Relaxed point defects in BaBi2O4 (C2/m)

Each is one defect in a periodic cell, named by the atoms that it adds and removes. Nearby atoms may have rearranged, and its site needn't be the most stable one. Unless it was free, the lattice is the bulk crystal's, which may come from another functional.

One interstitial Zn atom (Ba8Bi16O32Zn, charge +2), loosely relaxed in r2SCAN+rVV10:
57
Lattice="0.4876 -8.8505 -6.0565 -0.4876 -8.8505 6.0565 -9.3063 -2.2126 -6.5615" pbc="T T T"
Ba -3.804 -8.868 -7.872
Bi -7.29 -11.11 -7.662
Bi -7.291 -6.601 -7.656
Bi -7.368 -15.451 -7.519
O -5.259 -11.048 -7.516
O -5.261 -6.679 -7.536
O -7.423 -8.856 -7.056
O -7.134 -13.314 -6.807
O -7.102 -4.406 -6.788
O -7.744 -11.057 -5.557
O -1.307 -11.088 -5.646
O -7.741 -6.659 -5.55
O -8.036 -2.242 -5.47
O -7.997 -15.483 -5.45
O -3.542 -13.255 -5.231
O -3.471 -8.85 -5.235
Bi -8.059 -8.86 -4.975
Bi -1.424 -8.891 -5.011
Bi -8.094 -13.209 -4.879
Ba -4.934 -11.076 -4.868
Ba -4.927 -6.633 -4.87
Bi -8.074 -4.512 -4.865
Bi -8.295 -17.716 -4.846
Ba -4.905 -15.316 -4.433
O -6.28 -17.732 -4.291
O -6.282 -8.86 -3.95
O -6.403 -13.161 -3.706
O -6.377 -4.556 -3.698
O -2.899 -11.157 -2.762
O -2.947 -6.561 -2.77
O -3.004 -15.412 -2.607
O -2.981 -2.31 -2.644
Ba -4.085 -8.862 -2.26
Ba -4.433 -13.125 -1.758
Bi -1.177 -15.476 -1.671
Ba -4.457 -4.612 -1.724
Bi -1.181 -11.108 -1.629
Bi -1.216 -6.603 -1.636
Bi -1.201 -2.272 -1.644
Bi -7.857 -11.136 -1.471
O -1.522 -17.72 -1.083
O -1.553 -8.864 -1.103
O -1.474 -13.291 -1.032
O -5.876 -10.672 -1.023
O -5.873 -7.059 -1.008
O -1.544 -4.437 -1.025
O -8.112 -8.864 -0.829
Zn -6.093 -8.864 -0.127
O -1.62 -15.501 0.437
O -1.912 -11.076 0.378
O -1.984 -6.644 0.363
O -4.175 -8.878 0.637
O -3.988 -13.332 0.765
Bi -2.14 -8.852 0.981
Bi -1.968 -13.286 1.089
Bi -2.007 -4.435 1.101
Ba -5.361 -11.28 1.598

One interstitial Zn atom (Ba8Bi16O32Zn), relaxed in r2SCAN+rVV10:
57
Lattice="0.4876 -8.8505 -6.0565 -0.4876 -8.8505 6.0565 -9.3063 -2.2126 -6.5615" pbc="T T T"
Bi -7.289 -15.488 -7.8
Ba -3.98 -8.792 -7.845
Bi -7.347 -11.04 -7.51
O -5.645 -6.653 -7.354
O -5.302 -11.006 -7.346
Bi -7.882 -6.619 -7.288
O -7.464 -13.257 -7.029
O -7.608 -8.862 -6.74
O -7.506 -4.392 -6.729
O -1.315 -11.022 -5.718
O -7.783 -15.495 -5.612
O -3.444 -13.152 -5.428
O -7.671 -11.16 -5.372
O -7.626 -2.095 -5.387
O -3.564 -8.863 -5.229
Ba -4.379 -15.522 -5.135
Bi -8.081 -17.599 -4.964
Bi -8.076 -13.391 -4.956
Bi -1.541 -8.822 -4.99
Ba -4.926 -11.146 -4.736
Bi -8.105 -8.895 -4.657
Ba -5.065 -6.624 -4.718
Bi -8.079 -4.343 -4.667
O -7.853 -6.624 -4.45
O -6.207 -17.288 -3.986
O -6.198 -13.717 -3.976
O -6.25 -8.978 -3.833
O -6.234 -4.278 -3.814
Zn -6.783 -15.493 -3.24
O -2.89 -6.664 -2.873
O -2.991 -2.088 -2.757
O -3.069 -15.501 -2.72
O -2.949 -11.154 -2.727
Ba -4.305 -8.924 -2.036
Ba -4.352 -4.342 -1.987
Ba -4.458 -13.339 -1.816
Bi -1.266 -15.484 -1.707
Bi -1.156 -11.201 -1.712
Bi -1.197 -6.635 -1.717
Bi -1.216 -2.108 -1.729
O -5.729 -6.652 -1.573
Bi -7.822 -11.082 -1.47
O -5.781 -11.092 -1.353
O -1.337 -8.913 -1.157
O -1.545 -4.377 -1.201
O -1.592 -17.664 -1.075
O -1.644 -13.325 -1.073
O -8.01 -8.864 -1.001
O -2.033 -6.652 0.259
O -1.844 -15.498 0.369
O -1.639 -11.121 0.388
O -3.851 -9.021 0.558
O -4.055 -13.253 0.803
Bi -1.859 -8.925 0.935
Bi -1.92 -4.343 0.934
Bi -2.035 -13.337 1.071
Ba -5.387 -10.982 1.29

One interstitial Zn atom (Ba8Bi16O32Zn, charge +1, atomic moments summing to 0.6 μB), loosely relaxed in r2SCAN+rVV10:
57
Lattice="0.4876 -8.8505 -6.0565 -0.4876 -8.8505 6.0565 -9.3063 -2.2126 -6.5615" pbc="T T T"
Ba -3.935 -8.82 -7.856
Bi -7.277 -15.49 -7.765
Bi -7.352 -11.053 -7.531
O -5.317 -10.998 -7.353
O -5.662 -6.657 -7.393
Bi -7.838 -6.621 -7.237
O -7.452 -13.27 -7.008
O -7.655 -8.864 -6.766
O -7.558 -4.39 -6.754
O -7.869 -15.493 -5.662
O -1.293 -11.018 -5.686
O -3.449 -13.127 -5.414
O -7.684 -11.148 -5.383
O -7.643 -2.105 -5.393
O -3.562 -8.854 -5.229
Ba -4.3 -15.526 -5.127
Bi -8.101 -17.601 -4.965
Bi -8.095 -13.389 -4.96
Bi -1.536 -8.823 -4.971
O -7.907 -6.624 -4.995
Ba -4.924 -11.118 -4.732
Bi -8.136 -8.959 -4.688
Ba -5.03 -6.623 -4.718
Bi -8.108 -4.28 -4.694
O -6.223 -17.274 -3.993
O -6.221 -13.732 -3.975
O -6.297 -8.919 -3.825
O -6.277 -4.342 -3.809
Zn -6.649 -15.501 -3.267
O -2.935 -6.641 -2.812
O -3.069 -15.496 -2.692
O -2.947 -11.147 -2.723
O -2.978 -2.122 -2.736
Ba -4.315 -8.929 -2.013
Ba -4.356 -4.343 -1.969
Ba -4.424 -13.312 -1.826
Bi -1.259 -15.485 -1.688
Bi -1.153 -11.186 -1.706
Bi -1.216 -6.635 -1.691
Bi -1.201 -2.118 -1.705
Bi -7.824 -11.066 -1.486
O -5.736 -6.655 -1.515
O -5.792 -11.097 -1.345
O -1.594 -17.669 -1.055
O -1.628 -13.319 -1.064
O -1.358 -8.911 -1.138
O -1.489 -4.378 -1.125
O -7.987 -8.851 -0.973
O -2.018 -6.65 0.302
O -1.805 -15.494 0.398
O -1.603 -11.124 0.404
O -3.848 -9.053 0.588
O -4.048 -13.255 0.796
Bi -1.854 -8.941 0.959
Bi -1.935 -4.323 0.992
Bi -2.023 -13.328 1.083
Ba -5.384 -11.008 1.305
